Relaxed point defects in Be2Si2AsP3 (C2)

Each is one defect in a periodic cell, named by the atoms that it adds and removes. Nearby atoms may have rearranged, and its site needn't be the most stable one. Unless it was free, the lattice is the bulk crystal's, which may come from another functional.

Ge in place of one As atom (As5Be12GeP18Si12, charge +1, atomic moments summing to 1.1 μB), relaxed in r2SCAN:
48
Lattice="3.4528 -7.7514 4.6258 3.4528 7.7514 4.6258 -4.6133 0 9.262" pbc="T T T"
P 1.142 -1.362 3.504
P 1.144 3.836 3.564
Be -0.524 0.007 4.03
Be 1.686 2.574 5.245
Be 1.605 -2.524 5.263
P 0.025 1.243 5.728
Si 4.059 -5.225 6.449
Si 4.028 -0.071 6.387
Si 4.015 5.079 6.374
P 2.301 -6.575 6.929
P 2.309 -1.416 6.946
P 2.296 3.753 6.953
Si 0.575 -5.25 7.493
Si 0.559 -0.079 7.481
Si 0.568 5.096 7.48
P 4.571 1.247 8.145
P -1.18 -1.341 8.151
P -1.193 3.814 8.152
Be 2.928 2.577 8.648
Be 2.93 -2.595 8.661
Be -2.841 -0.001 8.659
As 1.147 -3.826 9.252
As 1.148 1.331 9.251
As 1.146 6.507 9.253
Be -0.637 -2.599 9.841
Be 5.134 -0.001 9.844
Be -0.633 2.578 9.852
P 3.477 -1.341 10.353
P -2.277 1.25 10.357
P 3.486 3.813 10.35
Si 1.712 -5.251 11.011
Si 1.735 -0.08 11.02
Si 1.726 5.096 11.025
P -0.001 3.754 11.549
P -0.008 -6.58 11.574
P -0.015 -1.417 11.554
Si -1.765 -5.226 12.056
Si -1.733 -0.071 12.114
Si -1.722 5.081 12.127
P 2.267 1.24 12.776
Be 0.686 -2.523 13.245
Be 0.606 2.576 13.256
Ge -1.156 -3.831 13.876
As -1.16 1.34 13.882
As -1.16 6.517 13.883
Be 2.818 0.009 14.476
P 1.149 3.833 14.938
P 1.155 -1.362 14.997

Ge in place of one As atom (As15Be32GeP48Si32, charge -1), relaxed in r2SCAN:
128
Lattice="-13.8254 0 4.6414 -9.2122 -10.3352 -4.6206 9.2122 -10.3352 4.6206" pbc="T T T"
Si -8.645 -7.793 -2.887
P -10.347 -9.163 -2.297
Si -6.335 -10.407 -1.775
Si -12.08 -7.834 -1.774
Si -6.353 -5.248 -1.767
P -2.339 -14.244 -1.105
P -8.086 -11.671 -1.096
P -13.845 -9.08 -1.097
P -2.33 -9.084 -1.104
P -8.086 -6.517 -1.089
P -2.33 -3.916 -1.102
Be -3.989 -12.921 -0.605
Be -9.75 -10.341 -0.594
Be -3.994 -7.755 -0.6
Ge 0.002 -16.669 0.008
As -5.756 -14.165 0.013
As -11.519 -11.574 0.013
As -0.002 -11.583 0.005
As -17.287 -8.991 0.022
As -5.763 -8.996 0.011
As -11.52 -6.411 0.007
As -0.003 -6.412 0.006
As -5.764 -3.829 0.005
As -0.003 -1.232 0.006
Be -1.784 -20.659 0.605
Be -7.54 -18.092 0.611
Be -13.308 -15.509 0.618
Be -1.787 -15.495 0.597
Be -19.057 -12.92 0.617
Be -7.54 -12.928 0.605
Be -13.301 -10.337 0.606
Be -1.779 -10.34 0.6
Be -19.075 -7.755 0.616
Be -7.537 -7.748 0.609
Be -13.298 -5.172 0.611
Be -1.783 -5.17 0.602
Be -7.541 -2.587 0.604
P -3.418 -16.837 1.103
P -9.191 -14.259 1.114
P -14.945 -11.676 1.119
P -3.425 -11.678 1.109
P -20.717 -9.091 1.137
P -9.183 -9.092 1.115
P -14.95 -6.51 1.119
P -3.428 -6.509 1.111
P -9.191 -3.924 1.109
P -3.428 -1.339 1.106
Si -5.166 -15.59 1.779
Si -10.945 -12.991 1.777
Si 0.585 -13.006 1.77
Si -16.696 -10.411 1.784
Si -5.174 -10.412 1.777
Si -10.934 -7.824 1.775
Si 0.583 -7.828 1.774
Si -16.7 -5.242 1.787
Si -5.177 -5.239 1.776
Si -10.934 -2.651 1.783
Si 0.583 -2.655 1.77
Si -5.176 -0.074 1.777
P -6.907 -16.907 2.318
P -12.661 -14.321 2.322
P -1.153 -14.329 2.307
P -18.427 -11.74 2.331
P -6.907 -11.747 2.319
P -12.665 -9.159 2.321
P -1.151 -9.158 2.315
P -18.433 -6.573 2.328
P -6.908 -6.571 2.318
P -12.667 -3.988 2.323
P -1.15 -3.989 2.314
P -6.911 -1.405 2.317
Si -8.648 -15.592 2.864
Si -14.402 -13.003 2.872
Si -2.865 -12.994 2.867
Si -8.64 -10.411 2.87
Si 2.876 -10.415 2.859
Si -14.4 -7.828 2.871
Si -2.883 -7.824 2.869
Si -8.64 -5.239 2.865
Si 2.883 -5.244 2.856
Si -14.4 -2.655 2.875
Si -2.886 -2.656 2.86
Si -8.645 -0.073 2.867
P -10.406 -16.825 3.538
P -4.628 -14.252 3.527
P -10.395 -11.67 3.533
P 1.118 -11.67 3.521
P -4.64 -9.084 3.529
P 6.893 -9.084 3.509
P -10.394 -6.501 3.53
P 1.127 -6.503 3.524
P -4.635 -3.917 3.53
P -10.398 -1.33 3.538
Be -6.3 -18.095 4.029
Be -12.054 -15.494 4.035
Be -0.53 -15.513 4.018
Be -6.295 -12.932 4.034
Be 5.217 -12.924 4.022
Be -12.058 -10.343 4.038
Be -0.54 -10.34 4.034
Be 5.233 -7.761 4.021
Be -6.299 -7.749 4.031
Be -12.056 -5.172 4.036
Be -0.539 -5.175 4.028
Be -6.299 -2.589 4.032
As -8.073 -14.166 4.638
As -2.317 -11.57 4.641
As -8.066 -8.994 4.643
As 3.452 -8.993 4.63
As -2.31 -6.41 4.645
As -8.07 -3.828 4.644
Be -9.847 -12.919 5.244
Be -4.09 -10.335 5.235
Be -9.845 -7.752 5.238
P -11.483 -14.252 5.744
P -5.737 -11.679 5.739
P -11.492 -9.092 5.746
P 0.02 -9.086 5.739
P -5.735 -6.522 5.733
P -11.493 -3.924 5.744
Si -7.481 -10.405 6.421
Si -1.739 -7.83 6.42
Si -7.466 -5.246 6.408
P -9.213 -11.74 6.947
P -3.472 -9.16 6.935
P -9.209 -6.573 6.949
Si -5.173 -7.788 7.536
Be -2.844 -10.323 8.656

Ge in place of one As atom (As15Be32GeP48Si32, atomic moments summing to 0.5 μB), loosely relaxed in r2SCAN:
128
Lattice="-13.8254 0 4.6414 -9.2122 -10.3352 -4.6206 9.2122 -10.3352 4.6206" pbc="T T T"
Be -10.987 -10.337 -4.022
Si -8.597 -7.824 -2.85
P -10.349 -9.166 -2.306
Si -6.331 -10.423 -1.761
Si -12.073 -7.825 -1.769
Si -6.334 -5.254 -1.75
P -2.347 -14.23 -1.117
P -8.085 -11.682 -1.092
P -13.837 -9.077 -1.101
P -2.329 -9.086 -1.101
P -8.075 -6.518 -1.075
P -2.325 -3.918 -1.101
Be -4.001 -12.915 -0.605
Be -9.739 -10.345 -0.591
Be -3.991 -7.76 -0.594
Be -9.739 -5.18 -0.595
Ge -0.069 -16.739 0.032
As -5.76 -14.165 0.011
As -11.524 -11.578 0.012
As -0.004 -11.572 0.002
As -17.275 -8.991 0.015
As -5.759 -9.002 0.012
As -11.515 -6.409 0.011
As -0.001 -6.41 0.004
As -5.76 -3.822 0.009
As 0.001 -1.247 0.003
Be -7.538 -18.088 0.607
Be -1.794 -15.412 0.598
Be -7.544 -12.935 0.612
Be -13.297 -10.329 0.606
Be -1.785 -10.338 0.603
Be -19.062 -7.767 0.625
Be -7.532 -7.758 0.618
Be -13.297 -5.174 0.609
Be -1.782 -5.173 0.602
Be -7.541 -2.584 0.608
P -3.396 -16.84 1.092
P -9.197 -14.27 1.121
P -14.944 -11.664 1.111
P -3.43 -11.677 1.11
P -20.695 -9.112 1.131
P -9.184 -9.096 1.115
P -14.946 -6.508 1.119
P -3.428 -6.509 1.113
P -9.185 -3.924 1.112
P -3.424 -1.339 1.105
Si -5.165 -15.585 1.772
Si -10.941 -12.998 1.782
Si 0.571 -12.982 1.779
Si -16.696 -10.407 1.786
Si -5.18 -10.417 1.78
Si -10.933 -7.829 1.778
Si 0.581 -7.827 1.772
Si -16.697 -5.246 1.793
Si -5.18 -5.244 1.774
Si -10.935 -2.66 1.781
Si 0.582 -2.663 1.772
Si -5.171 -0.072 1.775
P -6.909 -16.911 2.32
P -12.693 -14.328 2.315
P -1.154 -14.315 2.325
P -6.912 -11.752 2.32
P -18.425 -11.743 2.329
P 4.605 -11.745 2.309
P -12.667 -9.157 2.322
P -1.151 -9.159 2.315
P -18.428 -6.58 2.331
P -6.908 -6.577 2.32
P -12.665 -3.995 2.322
P -1.149 -3.994 2.315
P -6.904 -1.403 2.318
Si -8.652 -15.589 2.874
Si -14.413 -12.982 2.868
Si -2.88 -12.987 2.87
Si -8.644 -10.42 2.866
Si 2.878 -10.407 2.857
Si -14.401 -7.829 2.872
Si -2.886 -7.832 2.864
Si -8.64 -5.245 2.865
Si 2.882 -5.245 2.854
Si -14.396 -2.662 2.868
Si -2.881 -2.662 2.857
Si -8.639 -0.074 2.863
P -10.426 -16.848 3.548
P -4.631 -14.259 3.524
P -10.402 -11.676 3.535
P 1.123 -11.662 3.528
P -4.641 -9.091 3.53
P 6.89 -9.095 3.509
P -10.394 -6.505 3.53
P 1.128 -6.502 3.523
P -4.634 -3.92 3.524
P -10.387 -1.339 3.534
Be -6.291 -18.091 4.029
Be -12.011 -15.422 4.028
Be -6.299 -12.935 4.03
Be 5.223 -12.925 4.02
Be -12.059 -10.338 4.036
Be -0.541 -10.335 4.032
Be -6.305 -7.759 4.026
Be 5.238 -7.761 4.014
Be -12.055 -5.175 4.036
Be -0.539 -5.179 4.026
Be -6.293 -2.588 4.029
As -8.076 -14.169 4.643
As -2.312 -11.571 4.641
As -8.072 -9.002 4.637
As 3.457 -8.987 4.63
As -2.312 -6.411 4.635
As -8.064 -3.825 4.636
Be -9.846 -12.922 5.239
Be -4.089 -10.346 5.23
Be -9.847 -7.756 5.235
Be -4.102 -5.183 5.223
Be -9.843 -2.591 5.238
P -5.738 -11.684 5.734
P -11.495 -9.09 5.744
P 0.024 -9.083 5.737
P -5.744 -6.52 5.72
P -11.493 -3.925 5.743
P -11.507 -14.257 5.766
Si -7.484 -10.417 6.405
Si -1.739 -7.834 6.402
Si -7.481 -5.246 6.402
P -3.458 -9.179 6.932
P -9.212 -6.578 6.947
Si -5.174 -7.824 7.485
Be -2.841 -10.347 8.654
